Relaxed structures: Fr2RbScF6

In Fr2RbScF6, one Sc atom in 4 was replaced by Ti or Zr. All runs used one cell of 40 atoms, in which the atoms and the lattice relaxed.

Fr2RbScF6 (Fm-3m), relaxed in r2SCAN (VASP):
{"group": "Fm-3m", "cell": {"a": 9.443}, "sites": [["F", "24e", 0, 0, 0.2852], ["Fr", "8c", 0.25, 0.25, 0.25], ["Rb", "4a", 0, 0, 0], ["Sc", "4b", 0, 0, 0.5]]}

Fr2RbScF6 (Fm-3m), relaxed in PBEsol (VASP):
{"group": "Fm-3m", "cell": {"a": 9.384}, "sites": [["F", "24e", 0, 0, 0.2846], ["Fr", "8c", 0.25, 0.25, 0.25], ["Rb", "4a", 0, 0, 0], ["Sc", "4b", 0, 0, 0.5]]}

Ti substituting for Sc in Fr2RbScF6 (Fm-3m), 1 in 4, spin-polarized, relaxed in r2SCAN (VASP):
{"group": "Pm-3m", "cell": {"a": 9.422}, "sites": [["F", "6e", 0, 0, 0.2851], ["F", "6f", 0.289, 0.5, 0.5], ["F", "12h", 0, 0.2153, 0.5], ["Fr", "8g", 0.2508, 0.2508, 0.2508], ["Rb", "1a", 0, 0, 0], ["Rb", "3c", 0, 0.5, 0.5], ["Sc", "3d", 0, 0, 0.5], ["Ti", "1b", 0.5, 0.5, 0.5]]}

Ti substituting for Sc in Fr2RbScF6 (Fm-3m), 1 in 4, spin-polarized, relaxed in PBEsol (VASP):
{"group": "Pm-3m", "cell": {"a": 9.366}, "sites": [["F", "6e", 0, 0, 0.2845], ["F", "6f", 0.2885, 0.5, 0.5], ["F", "12h", 0, 0.2157, 0.5], ["Fr", "8g", 0.2505, 0.2505, 0.2505], ["Rb", "1a", 0, 0, 0], ["Rb", "3c", 0, 0.5, 0.5], ["Sc", "3d", 0, 0, 0.5], ["Ti", "1b", 0.5, 0.5, 0.5]]}

Zr substituting for Sc in Fr2RbScF6 (Fm-3m), 1 in 4, spin-polarized, relaxed in r2SCAN (VASP):
{"group": "Pm-3m", "cell": {"a": 9.499}, "sites": [["F", "6e", 0, 0, 0.2857], ["F", "6f", 0.2794, 0.5, 0.5], ["F", "12h", 0, 0.2138, 0.5], ["Fr", "8g", 0.2476, 0.2476, 0.2476], ["Rb", "1a", 0, 0, 0], ["Rb", "3c", 0, 0.5, 0.5], ["Sc", "3d", 0, 0, 0.5], ["Zr", "1b", 0.5, 0.5, 0.5]]}

Zr substituting for Sc in Fr2RbScF6 (Fm-3m), 1 in 4, spin-polarized, relaxed in PBEsol (VASP):
{"group": "Pm-3m", "cell": {"a": 9.462}, "sites": [["F", "6e", 0, 0, 0.2851], ["F", "6f", 0.2825, 0.5, 0.5], ["F", "12h", 0, 0.214, 0.5], ["Fr", "8g", 0.2445, 0.2445, 0.2445], ["Rb", "1a", 0, 0, 0], ["Rb", "3c", 0, 0.5, 0.5], ["Sc", "3d", 0, 0, 0.5], ["Zr", "1b", 0.5, 0.5, 0.5]]}
